Relaxed structures: Pnma SrZrO3(010) on P4mm BaTiO3(100)

1 cell of SrZrO3(010) on 2 of BaTiO3(100), with [100] along [011]; the film is strained by −1.5% and −3.2% in the plane and +1.9% along its normal. The learned potential PET-MAD placed the film on the substrate, for up to three pairs of terminations. DFT then relaxed up to 6 Å on each side of the interface, with the rest of the substrate held and the rest of the film rigid, and the same atoms of each slab alone.

The strained slab of Pnma SrZrO3(010) alone (30 O, 10 Sr and 10 Zr atoms), relaxed in r2SCAN+rVV10:
50
Lattice="3.9762 4.0379 0 -3.9762 4.0379 0 0 0 33.6" pbc="T T F"
O 1.692 2.092 7.238
O 2.086 5.733 7.238
Sr 0.04 0.15 7.362
Sr 0.17 4.037 7.351
O -1.521 3.998 9.092
O -0.018 6.537 9.095
Zr -1.986 6.011 9.288
Zr 1.963 6.031 9.286
O -0.018 1.502 9.535
O 1.502 3.997 9.514
O -2.192 2.27 11.405
Sr -0.12 3.873 11.419
O -1.699 5.841 11.404
Sr -0.138 7.935 11.417
O -0.013 1.585 13.191
O 1.593 3.999 13.216
Zr -2.001 6.018 13.49
Zr 1.974 6.018 13.491
O -1.623 4 13.768
O -0.014 6.414 13.794
O 1.646 2.172 15.581
Sr -3.85 4.096 15.58
Sr 0.084 4.129 15.579
O 2.176 5.703 15.581
O -1.62 4 17.395
O -0.013 6.416 17.369
Zr -2 6.019 17.669
Zr 1.975 6.018 17.669
O 1.597 4 17.948
O -0.012 1.589 17.973
O -2.203 2.297 19.759
Sr -0.112 3.862 19.758
Sr 3.824 3.903 19.758
O -1.671 5.826 19.759
O -0.013 1.585 21.547
O 1.593 3.999 21.572
Zr -2.008 6.01 21.835
Zr 1.975 6.021 21.836
O -1.604 4 22.088
O -0.013 6.41 22.186
O 1.621 2.154 23.922
O 2.24 5.747 23.923
Sr -3.863 4.04 24.031
Sr 0.054 4.162 23.978
O -1.793 3.99 25.643
O -0.018 6.225 25.733
Zr -1.924 1.965 25.912
Zr 1.927 2.036 25.909
O 1.641 4.002 26.07
O -0.009 1.622 26.359

The interface (10 Ba, 60 O, 10 Sr, 10 Ti and 10 Zr atoms), relaxed in r2SCAN+rVV10:
100
Lattice="3.9762 4.0379 0 -3.9762 4.0379 0 0 0 53.76" pbc="T T F"
O -1.995 6.006 7.409
O 1.981 6.006 7.409
Ba 0.01 0.02 7.454
Ba 0.01 4.058 7.454
O -0.008 1.98 9.319
Ti -1.972 2.074 9.302
Ti 2.004 2.074 9.302
O -1.99 3.969 9.312
O 1.986 3.969 9.312
O -0.008 6.018 9.319
O -1.99 6.01 11.349
O 1.986 6.01 11.349
Ba 0.004 0.014 11.359
Ba 0.004 4.052 11.359
O 0 1.974 13.319
Ti -1.988 2.087 13.319
Ti 1.988 2.087 13.319
O -1.988 3.953 13.319
O 1.988 3.953 13.319
O 0 6.012 13.319
Ba 0 0.013 15.307
Ba 0 4.051 15.307
O -1.988 6.012 15.307
O 1.988 6.012 15.307
O 0 1.974 17.295
Ti -1.988 2.087 17.295
Ti 1.988 2.087 17.295
O -1.988 3.953 17.295
O 1.988 3.953 17.295
O 0 6.012 17.295
Ba 0 0.013 19.283
Ba 0 4.051 19.283
O -1.988 6.012 19.283
O 1.988 6.012 19.283
O 0.037 1.97 21.28
Ti -2.044 2.101 21.268
Ti 1.933 2.101 21.263
O -1.973 3.941 21.263
O 2.003 3.942 21.262
O 0.037 6.007 21.28
Ba -0.007 0.03 23.287
Ba -0.006 4.068 23.288
O -1.976 5.994 23.251
O 1.998 5.993 23.258
O -1.985 3.9 25.125
O 1.987 3.906 25.134
Ti -1.987 2.157 25.209
Ti 1.986 2.159 25.195
O -0.003 1.907 25.379
O 0.008 5.962 25.386
O -1.985 5.85 27.148
O 1.994 5.897 27.228
Zr 0.013 1.661 27.586
Zr -0.012 5.697 27.584
O 0.07 3.736 27.896
O 0.02 7.768 28.039
O 0.119 1.824 29.687
Sr 1.996 3.604 29.67
Sr -1.944 3.674 29.68
O -0.333 5.66 29.687
O 1.935 5.264 31.484
O -3.538 3.712 31.604
Zr -0.068 1.677 31.774
Zr -0.043 5.758 31.773
O 1.937 2.138 32.009
O -0.461 3.712 31.985
O -0.257 1.371 33.856
Sr -2.143 3.844 33.855
Sr 1.793 3.804 33.855
O 0.275 5.918 33.856
O 1.933 2.083 35.644
O -0.437 3.707 35.669
Zr -0.056 1.688 35.944
Zr -0.055 5.726 35.943
O 1.932 5.33 36.247
O 0.323 7.744 36.221
O 0.146 2.003 38.034
Sr -1.946 3.577 38.032
Sr 2.073 3.61 38.033
O -0.384 5.534 38.034
O -3.65 3.706 39.848
O 1.933 5.328 39.823
Zr -0.055 1.688 40.122
Zr -0.054 5.725 40.122
O 1.934 2.079 40.426
O -0.433 3.707 40.402
O -0.242 1.39 42.198
Sr -2.153 3.831 42.192
Sr 1.81 3.814 42.194
O 0.254 5.901 42.198
O 1.925 2.18 44.074
O -0.534 3.713 44.092
Zr -0.066 1.679 44.326
Zr -0.044 5.733 44.325
O -3.554 3.713 44.519
O 1.926 5.215 44.519
Sr 1.987 3.52 46.257
Sr -1.862 3.669 46.268
O 0.051 1.989 46.372
O -0.352 5.619 46.371

The strained slab of Pnma SrZrO3(010) alone (30 O, 10 Sr and 10 Zr atoms), relaxed in r2SCAN+rVV10:
50
Lattice="3.9762 4.0379 0 -3.9762 4.0379 0 0 0 33.6" pbc="T T F"
O -2.022 5.881 7.071
Zr 0.043 1.677 7.694
O -0.171 3.695 7.729
Zr -0.109 5.695 7.699
O 1.951 5.612 7.807
O 0.074 7.735 8.012
Sr -1.976 3.555 9.644
Sr 1.996 3.706 9.557
O 0.282 1.864 9.69
O -0.444 5.597 9.691
O 1.939 5.353 11.395
O -3.611 3.702 11.562
Zr -0.046 1.674 11.778
Zr -0.066 5.744 11.779
O -0.412 3.703 12.014
O 1.939 2.073 12.122
Sr -2.138 3.839 13.85
O -0.253 1.366 13.851
Sr 1.798 3.799 13.85
O 0.279 5.913 13.851
O 1.937 2.078 15.639
O -0.432 3.702 15.664
Zr -0.052 1.683 15.939
Zr -0.05 5.721 15.938
O 1.936 5.326 16.242
O 0.327 7.739 16.216
O 0.15 1.998 18.029
Sr -1.941 3.572 18.028
Sr 2.077 3.605 18.028
O -0.38 5.53 18.029
O -3.645 3.701 19.843
O 1.938 5.324 19.818
Zr -0.051 1.683 20.117
Zr -0.05 5.721 20.117
O 1.938 2.074 20.421
O -0.428 3.702 20.397
O -0.238 1.385 22.194
Sr -2.148 3.826 22.188
Sr 1.814 3.81 22.189
O 0.258 5.896 22.194
O 1.929 2.175 24.069
O -0.529 3.709 24.087
Zr -0.062 1.674 24.321
Zr -0.04 5.729 24.32
O -3.55 3.708 24.514
O 1.93 5.21 24.514
Sr 1.991 3.516 26.252
Sr -1.857 3.664 26.263
O 0.055 1.984 26.367
O -0.348 5.615 26.366

The interface (10 Ba, 60 O, 10 Sr, 10 Ti and 10 Zr atoms), relaxed in r2SCAN+rVV10:
100
Lattice="3.9762 4.0379 0 -3.9762 4.0379 0 0 0 53.76" pbc="T T F"
O 0.096 1.929 7.45
O 0.096 5.967 7.45
O -1.941 3.887 7.472
O 2.035 3.887 7.472
Ti -2.064 2.096 7.582
Ti 1.912 2.096 7.582
Ba -0.019 4.047 9.383
Ba 3.957 4.047 9.383
O -1.966 6.004 9.462
O 2.011 6.004 9.462
O 0.048 1.962 11.45
O 0.048 6 11.45
Ti -2.057 2.101 11.467
Ti 1.919 2.101 11.467
O -1.969 3.935 11.452
O 2.007 3.935 11.452
Ba 0 0.013 13.435
Ba 0 4.051 13.435
O -1.988 6.012 13.435
O 1.988 6.012 13.435
O 0 1.974 15.424
Ti -1.988 2.087 15.424
Ti 1.988 2.087 15.424
O -1.988 3.953 15.424
O 1.988 3.953 15.424
O 0 6.012 15.424
Ba 0 0.013 17.412
Ba 0 4.051 17.412
O -1.988 6.012 17.412
O 1.988 6.012 17.412
O 0 1.974 19.4
Ti -1.988 2.087 19.4
Ti 1.988 2.087 19.4
O -1.988 3.953 19.4
O 1.988 3.953 19.4
O 0 6.012 19.4
Ba 3.963 4.049 21.377
Ba -0.009 4.053 21.377
O -1.972 6.013 21.383
O 1.993 6.005 21.382
O 0.036 1.991 23.354
Ti -2.044 2.098 23.38
Ti 1.92 2.087 23.38
O 2.012 3.946 23.391
O -1.993 3.953 23.359
O 0.042 6 23.396
Ba -0.014 4.047 25.335
Ba 3.955 4.04 25.336
O -1.921 2.01 25.356
O -2.014 5.973 25.356
O 1.586 4.001 27.445
O 0.019 6.47 27.42
Zr -1.95 6.025 27.542
Zr 1.996 5.999 27.542
O 0.018 1.588 27.725
O -1.584 4.002 27.698
O 2.166 2.214 29.625
Sr 0.106 3.907 29.61
O 1.747 5.884 29.625
Sr 0.106 7.947 29.604
O 0.011 1.529 31.45
O -1.541 4.001 31.479
Zr -1.988 6.014 31.719
Zr 2.007 6.035 31.719
O 1.592 4.001 31.951
O 0.012 6.441 31.984
O -1.646 2.175 33.798
Sr -0.087 4.139 33.797
Sr 3.849 4.099 33.797
O -2.178 5.704 33.798
O 1.619 4.002 35.612
O 0.012 6.416 35.586
Zr -1.977 6.021 35.886
Zr 2.001 6.021 35.886
O 0.011 1.588 36.189
O -1.598 4.002 36.163
O 2.202 2.298 37.976
Sr -3.824 3.905 37.975
Sr 0.11 3.872 37.975
O 1.672 5.83 37.976
O 0.013 1.586 39.765
O -1.594 4.001 39.79
Zr -1.976 6.021 40.064
Zr 2.001 6.021 40.064
O 1.623 4.002 40.344
O 0.013 6.412 40.368
O -1.667 2.159 42.141
Sr -0.097 4.126 42.135
Sr 3.865 4.11 42.136
O -2.163 5.723 42.141
O 1.522 4.009 44.034
O 0.004 6.513 44.016
Zr -1.987 6.012 44.268
Zr 2.011 6.029 44.267
O 0.005 1.472 44.461
O -1.499 4.008 44.461
Sr 0.194 3.965 46.21
Sr 0.066 7.854 46.199
O 2.106 2.284 46.314
O 1.703 5.915 46.313
